Relaxed surfaces of YGaN2 (Pna21)

Miller indices refer to the conventional cell with roughly a = 6.0 Å, b = 7.2 Å, c = 5.3 Å. A slab's termination, or an adsorbate's site, needn't be the most stable one. Unless it was free, the lattice is the bulk crystal's, which may come from another functional.

A (100) slab (8 Ga, 16 N and 8 Y atoms), relaxed in r2SCAN:
32
Lattice="5.2982 0 0 0 7.1334 0 0 0 25.6859" pbc="T T F"
Y 2.578 6.131 7.518
N 4.708 6.045 7.712
N 4.575 2.774 8.307
Ga 2.755 2.625 8.379
N 1.923 4.314 8.577
Ga 5.255 4.492 8.722
N 2.237 0.842 8.882
Y 5.182 0.752 8.905
Y 2.587 4.614 10.743
N 4.906 4.704 10.748
Ga 2.681 0.912 10.95
N 4.594 0.737 11.075
N 1.945 6.478 11.746
N 2.257 2.627 11.839
Y 5.218 2.739 11.819
Ga 0.014 6.277 11.858
Ga 2.663 2.71 13.828
N 4.906 6.194 13.847
N 4.595 2.911 13.94
Y 2.569 6.305 13.867
N 1.944 4.303 14.611
Ga 0.032 4.478 14.735
Y 5.236 1.047 14.943
N 2.257 1.137 14.938
Y 2.533 4.318 16.781
N 4.886 4.409 16.804
Ga 2.606 0.925 16.964
N 4.572 0.748 17.109
Ga 0.106 6.191 17.307
N 1.926 6.34 17.379
N 2.059 2.478 17.974
Y 5.227 2.564 18.168

A (010) slab (8 Ga, 16 N and 8 Y atoms), relaxed in r2SCAN:
32
Lattice="5.2982 0 0 0 6.0592 0 0 0 28.0457" pbc="T T F"
Y 2.575 5.502 7.638
N 4.795 5.45 7.687
N 1.95 3.473 8.027
Ga 0.117 3.767 8.166
Y 5.206 0.614 9.524
N 4.585 2.733 9.482
N 2.265 0.574 9.599
Ga 2.648 2.587 9.573
N 2.227 3.591 11.263
Ga 2.645 5.566 11.27
Y 5.193 3.633 11.448
N 4.575 5.758 11.472
N 1.925 0.195 12.941
Ga 5.292 0.381 13.127
Y 2.544 2.315 13.143
N 4.865 2.328 13.305
N 4.865 5.357 14.741
Ga 5.292 3.41 14.918
Y 2.544 5.345 14.903
N 1.925 3.225 15.105
Y 5.193 0.603 16.597
N 4.575 2.728 16.573
N 2.227 0.561 16.783
Ga 2.645 2.536 16.776
N 2.265 3.604 18.447
Y 5.206 3.643 18.521
Ga 2.648 5.617 18.473
N 4.585 5.762 18.564
Ga 0.117 0.737 19.879
N 1.95 0.443 20.019
N 4.795 2.421 20.359
Y 2.575 2.473 20.408

A (320) slab (24 Ga, 48 N and 24 Y atoms), relaxed in r2SCAN with the first 32 atoms held:
96
Lattice="5.2982 0 0 0 24.5933 0 0 0 24.675" pbc="T T F"
N 1.941 17.86 11.165
Y 2.553 9.611 11.322
Y 2.553 15.718 11.345
N 4.879 15.862 11.285
N 1.941 23.755 11.309
N 4.879 9.485 11.414
Ga 0.005 17.805 11.411
Ga 0.005 23.994 11.388
Ga 2.654 3.567 11.506
N 2.23 11.886 11.503
Ga 2.654 21.971 11.53
N 2.23 5.51 11.632
Y 5.202 5.654 11.572
Y 5.202 11.761 11.595
N 4.59 22.21 11.609
N 4.59 3.512 11.752
N 1.941 2.46 12.923
N 4.879 0.462 13.043
Y 2.553 0.318 13.103
N 1.941 8.355 13.066
Ga 0.005 8.594 13.145
Y 2.553 18.804 13.08
Ga 0.005 2.404 13.169
N 4.879 18.678 13.172
Ga 2.654 6.57 13.287
Ga 2.654 12.76 13.264
Y 5.202 14.847 13.33
N 2.23 21.079 13.261
N 4.59 6.81 13.366
N 2.23 14.703 13.39
Y 5.202 20.954 13.353
N 4.59 12.705 13.51
Y 2.537 21.6 7.743
Y 2.503 15.774 7.764
N 1.918 23.641 7.768
N 1.9 5.395 7.932
Y 5.157 12.055 7.944
N 4.78 15.799 7.93
Y 5.13 17.953 7.935
N 4.761 21.751 7.911
N 2.187 17.982 7.962
N 2.096 11.932 8.108
Ga 0.127 23.488 8.213
N 4.539 3.834 8.257
Ga 0.094 5.449 8.262
Ga 2.722 10.179 8.329
Ga 2.706 3.813 8.396
N 4.568 10.035 8.358
N 1.921 8.824 9.342
Y 2.555 0.261 9.454
Y 2.575 6.698 9.529
N 4.881 6.804 9.539
N 1.915 14.646 9.526
N 4.882 0.181 9.574
Ga 5.294 8.753 9.56
Ga 5.261 14.886 9.614
Ga 2.632 18.856 9.689
Y 5.19 2.46 9.827
N 2.212 2.577 9.769
Ga 2.637 12.859 9.764
N 4.587 13.063 9.821
N 4.593 18.743 9.881
N 2.255 20.837 9.868
Y 5.19 20.895 9.899
Y 2.54 3.511 14.848
Y 2.541 9.669 14.776
N 4.904 9.728 14.807
N 1.943 11.822 14.794
N 4.861 3.395 14.906
N 1.938 17.501 14.854
Ga 5.286 17.706 14.911
Ga 5.281 11.709 14.987
N 2.233 5.79 15.101
Ga 2.611 15.679 15.061
N 4.565 15.919 15.149
Ga 2.645 21.811 15.115
N 2.232 23.761 15.136
Y 5.224 23.867 15.146
Y 5.204 5.71 15.221
N 4.57 21.74 15.333
Ga 0.057 2.159 16.279
Ga 0.073 20.386 16.346
N 1.918 20.53 16.317
Ga 2.743 0.522 16.413
N 1.889 2.138 16.418
Ga 2.776 7.077 16.462
N 4.745 18.633 16.567
N 4.549 0.576 16.743
Y 2.481 12.611 16.74
N 4.836 12.583 16.713
N 2.13 14.765 16.745
Y 2.508 18.51 16.731
N 2.112 8.814 16.764
N 4.567 6.924 16.907
Y 5.186 8.965 16.932
Y 5.152 14.791 16.911

A (110) slab (12 Ga, 24 N and 12 Y atoms), relaxed in r2SCAN with the first 16 atoms held:
48
Lattice="5.2982 0 0 0 9.3595 0 0 0 28.2799" pbc="T T F"
Y 5.202 0.962 12.268
N 2.23 0.833 12.354
Ga 2.654 8.26 12.595
N 4.59 8.252 12.847
N 1.941 3.896 13.228
Ga 0.005 4.146 13.261
Ga 2.654 2.185 13.781
N 4.59 2.435 13.813
N 1.941 7.438 14.194
Ga 0.005 7.43 14.447
N 4.879 5.498 14.688
Y 2.553 5.369 14.774
N 2.23 1.635 15.648
Y 5.202 1.529 15.762
Y 2.553 8.725 15.898
N 4.879 8.619 16.012
Y 5.152 6.47 7.474
N 2.038 6.385 7.741
N 4.554 4.612 8.334
Ga 2.703 4.749 8.322
N 1.876 0.061 8.684
Ga 0.086 0.19 9.015
Ga 2.572 7.707 9.097
N 4.526 7.889 9.077
N 1.918 3.63 9.591
Ga 5.294 3.617 9.775
Y 2.558 1.547 10.094
N 4.858 1.68 10.084
N 2.222 7.093 11.014
Y 5.177 6.96 11.082
N 4.876 4.727 11.426
Y 2.555 4.849 11.356
Y 5.192 4.902 16.909
N 2.229 4.784 16.975
Ga 2.657 2.827 17.214
N 4.585 2.828 17.409
N 1.934 7.924 17.903
Ga 5.268 8.169 17.911
Ga 2.627 6.163 18.388
N 4.573 6.421 18.425
N 1.949 2.04 18.881
Ga 5.251 2.076 19.078
N 4.75 0.159 19.259
Y 2.532 9.317 19.452
N 2.14 5.627 20.21
Y 2.523 3.508 20.446
N 4.839 3.509 20.421
Y 5.162 5.684 20.38

A (210) slab (16 Ga, 32 N and 16 Y atoms), relaxed in r2SCAN with the first 25 atoms held:
64
Lattice="5.2982 0 0 0 15.5003 0 0 0 25.8816" pbc="T T F"
N 2.23 7.325 10.784
Y 2.553 11.435 10.941
N 4.879 11.3 11.018
N 2.23 13.675 11.379
Y 5.202 13.54 11.456
N 4.879 2.149 11.613
Y 2.553 2 11.656
N 1.941 4.148 11.72
Ga 0.005 4.065 11.958
Ga 2.654 8.191 12.549
N 1.941 9.989 12.531
Ga 0.005 10.218 12.637
N 4.59 8.42 12.654
Ga 2.654 14.344 13.227
Y 5.202 0.909 13.529
N 4.59 14.261 13.465
N 2.23 0.759 13.573
Y 2.553 4.869 13.729
N 4.879 4.734 13.807
Y 5.202 6.974 14.245
N 2.23 7.109 14.167
Y 2.553 10.934 14.445
N 4.879 11.084 14.402
N 1.941 13.083 14.509
Ga 0.005 13 14.747
Y 5.149 14.061 7.871
N 4.554 12.002 8.046
Y 2.512 2.484 8.133
Ga 2.707 12.13 8.057
N 2.071 13.902 8.066
N 4.779 2.49 8.312
N 2.193 4.641 8.593
Y 5.139 4.618 8.581
Y 2.548 8.493 8.818
N 1.916 10.624 8.902
N 4.723 8.69 8.956
Ga 5.247 10.574 9.131
N 1.922 1.101 9.718
Ga 5.263 1.329 9.83
Ga 2.63 14.786 9.753
N 4.586 14.991 9.794
Ga 2.632 5.358 10.393
N 4.596 5.262 10.589
Y 5.173 7.456 10.752
Ga 2.608 1.617 15.332
N 1.935 3.429 15.325
N 4.565 1.811 15.431
Ga 5.284 3.609 15.406
Ga 2.637 7.634 16.104
N 4.564 7.543 16.307
N 2.221 9.59 16.349
Y 5.21 9.69 16.368
Y 2.5 14.011 16.518
N 4.874 13.94 16.587
N 2.078 0.699 16.97
Y 5.181 0.668 17.149
N 4.742 4.3 17.177
Ga 0.063 6.078 17.165
N 1.909 6.227 17.158
Y 2.494 4.157 17.327
Ga 2.718 10.851 17.732
Ga 0.049 12.507 17.786
N 4.528 10.889 18.047
N 1.878 12.461 17.958

A (210) slab (32 Ga, 64 N and 32 Y atoms), relaxed in r2SCAN with the first 52 atoms held:
128
Lattice="5.2982 0 0 0 31.0005 0 0 0 26.5775" pbc="T T F"
N 4.59 11.892 11.373
Y 5.202 14.04 11.437
N 4.59 27.392 11.373
Y 5.202 29.541 11.437
N 2.23 13.891 11.48
N 2.23 29.391 11.48
Y 2.553 2.5 11.637
Y 2.553 18.001 11.637
N 4.879 2.365 11.714
N 4.879 17.866 11.714
N 2.23 4.741 12.075
N 2.23 20.241 12.075
Y 5.202 4.606 12.152
Y 5.202 20.106 12.152
N 4.879 8.715 12.309
N 4.879 24.215 12.309
Y 2.553 8.566 12.352
N 1.941 10.714 12.416
Y 2.553 24.066 12.352
N 1.941 26.214 12.416
Ga 0.005 10.631 12.654
Ga 0.005 26.131 12.654
N 1.941 1.054 13.227
Ga 2.654 14.757 13.245
N 1.941 16.555 13.227
Ga 2.654 30.257 13.245
Ga 0.005 1.283 13.333
Ga 0.005 16.784 13.333
N 4.59 14.986 13.35
N 4.59 30.486 13.35
Ga 2.654 5.409 13.923
Ga 2.654 20.909 13.923
N 4.59 5.326 14.161
Y 5.202 7.475 14.225
N 4.59 20.827 14.161
Y 5.202 22.975 14.225
N 2.23 7.325 14.269
N 2.23 22.825 14.269
Y 2.553 11.435 14.425
Y 2.553 26.935 14.425
N 4.879 11.3 14.503
N 4.879 26.8 14.503
Y 5.202 13.54 14.941
N 2.23 13.675 14.863
Y 5.202 29.04 14.941
N 2.23 29.175 14.863
Y 2.553 2 15.141
N 4.879 2.149 15.098
Y 2.553 17.5 15.141
N 4.879 17.65 15.098
N 1.941 4.148 15.205
N 1.941 19.648 15.205
N 1.881 29.578 7.83
N 4.528 28.005 7.915
Ga 2.7 27.961 8.104
Ga 0.071 29.615 8.146
Y 5.153 5.275 8.555
Y 5.146 20.652 8.558
N 4.559 3.222 8.734
Ga 2.712 3.375 8.73
N 2.091 5.143 8.708
N 4.559 18.586 8.73
Ga 2.712 18.709 8.743
Y 2.54 24.321 8.747
Y 2.516 9.069 8.826
N 2.075 20.485 8.754
N 4.729 24.292 8.926
N 4.78 9.08 9.021
N 2.203 11.221 9.318
Y 5.145 11.197 9.344
N 2.229 26.535 9.309
Y 5.157 26.469 9.369
Y 2.56 15.074 9.505
Y 2.563 30.769 9.518
N 4.871 30.872 9.532
N 1.916 1.909 9.58
N 4.727 15.27 9.636
N 1.921 17.203 9.593
Ga 5.29 1.819 9.789
Ga 5.25 17.156 9.814
N 1.921 7.704 10.418
N 1.923 23.128 10.44
Ga 2.633 5.895 10.457
N 4.589 6.093 10.524
Ga 5.267 7.923 10.54
Ga 2.635 21.32 10.46
N 4.585 21.507 10.512
Ga 5.26 23.326 10.531
Ga 2.635 11.947 11.116
Ga 2.663 27.459 11.168
Ga 0.014 19.582 15.409
Ga 5.284 4.094 15.462
Ga 2.618 8.118 16.038
Ga 2.611 23.715 16.046
N 1.94 9.947 16.053
Ga 5.282 10.146 16.121
N 4.572 23.913 16.137
N 1.936 25.534 16.066
Ga 5.284 25.721 16.117
N 4.57 8.336 16.159
Ga 2.641 14.221 16.789
Ga 2.601 29.885 16.764
N 2.078 0.77 16.942
N 4.565 14.131 16.998
N 2.221 16.169 17.046
N 4.57 29.837 16.985
Y 5.209 0.967 17.072
Y 5.212 16.272 17.06
Y 2.496 4.844 17.233
Y 2.508 20.572 17.208
N 4.852 4.819 17.26
N 4.878 20.506 17.268
N 2.131 6.961 17.556
N 2.08 22.749 17.651
Y 5.165 6.971 17.752
Ga 0.063 12.666 17.847
N 1.909 12.818 17.843
Y 5.189 22.72 17.831
N 4.724 26.555 17.824
Ga 0.063 28.332 17.835
N 1.91 28.455 17.848
N 4.74 10.897 17.869
Y 2.504 10.766 18.022
Y 2.497 26.389 18.02
Ga 2.72 17.426 18.431
Ga 0.051 19.08 18.474
N 4.53 17.463 18.747
N 1.879 19.036 18.663
